Relaxed crystal structures

Cs2SBr4 (P4/mmm), relaxed in r2SCAN+rVV10:
{"group": "P4/mmm", "cell": {"a": 7.616, "c": 4.899}, "sites": [["Cs", "2e", 0, 0.5, 0.5], ["S", "1a", 0, 0, 0], ["Br", "4j", 0.2347, 0.2347, 0]]}

Cs3S4I9 (P2), relaxed in r2SCAN+rVV10:
{"group": "P2", "cell": {"a": 18.413, "b": 4.986, "c": 18.741, "beta": 121.26}, "sites": [["Cs", "2e", 0.3657, 0.5, 0.199], ["Cs", "2e", 0.1732, 0.481, 0.3847], ["Cs", "2e", 0.7937, 0.5088, 0.1749], ["I", "2e", 0.2756, 0.025, 1.0072], ["I", "2e", 0.2656, -0.0332, 0.2914], ["I", "2e", -0.0146, -0.0048, 0.2665], ["I", "2e", 0.4681, 0.015, 0.0984], ["I", "2e", 0.3723, -0.0194, 0.4808], ["I", "2e", 0.9006, -0.006, 0.3693], ["I", "2e", 0.6487, 0.0078, 0.1952], ["I", "2e", 0.459, -0.0003, 0.6587], ["I", "2e", 0.8065, -0.0171, 0.451], ["S", "2e", 0.1339, 0.6046, 0.03], ["S", "2e", 0.1277, 0.3785, 0.1186], ["S", "2e", 0.0499, 0.5766, 0.1495], ["S", "2e", 0.9311, 0.4026, 0.0817]]}

Cs6S3Br7 (P2), relaxed in r2SCAN+rVV10:
{"group": "P2", "cell": {"a": 11.829, "b": 4.346, "c": 23.247, "beta": 103.39}, "sites": [["Cs", "2e", 0.2203, 0.5, 0.1613], ["Cs", "2e", 0.7192, 0.5201, 0.1661], ["Cs", "2e", 0.0366, 0.5116, 0.3036], ["Cs", "2e", 0.5321, 0.522, 0.2988], ["Cs", "2e", 0.3455, 0.5155, 0.4328], ["Cs", "2e", 0.8433, 0.5156, 0.4327], ["Br", "2e", -0.0043, -0.0821, 0.0521], ["Br", "2e", -0.0277, 0.0045, 0.1742], ["Br", "2e", 0.475, 0.0369, 0.1671], ["Br", "2e", 0.2825, 0.0132, 0.298], ["Br", "2e", 0.7843, 0.0165, 0.2993], ["Br", "2e", 0.0957, 0.0143, 0.4347], ["Br", "2e", 0.5942, 0.017, 0.4333], ["S", "2e", 0.24, 0.3473, -0.0093], ["S", "2e", 0.3559, 0.6768, 0.0346], ["S", "2e", 0.3486, 0.0128, 0.9714]]}

Cs2SCl5 (P4/mmm), relaxed in r2SCAN+rVV10:
{"group": "P4/mmm", "cell": {"a": 7.014, "c": 10.609}, "sites": [["Cs", "4i", 0, 0.5, 0.2573], ["S", "1a", 0, 0, 0], ["S", "1b", 0, 0, 0.5], ["Cl", "4j", 0.2361, 0.2361, 0], ["Cl", "4k", 0.2371, 0.2371, 0.5], ["Cl", "2g", 0, 0, 0.2229]]}
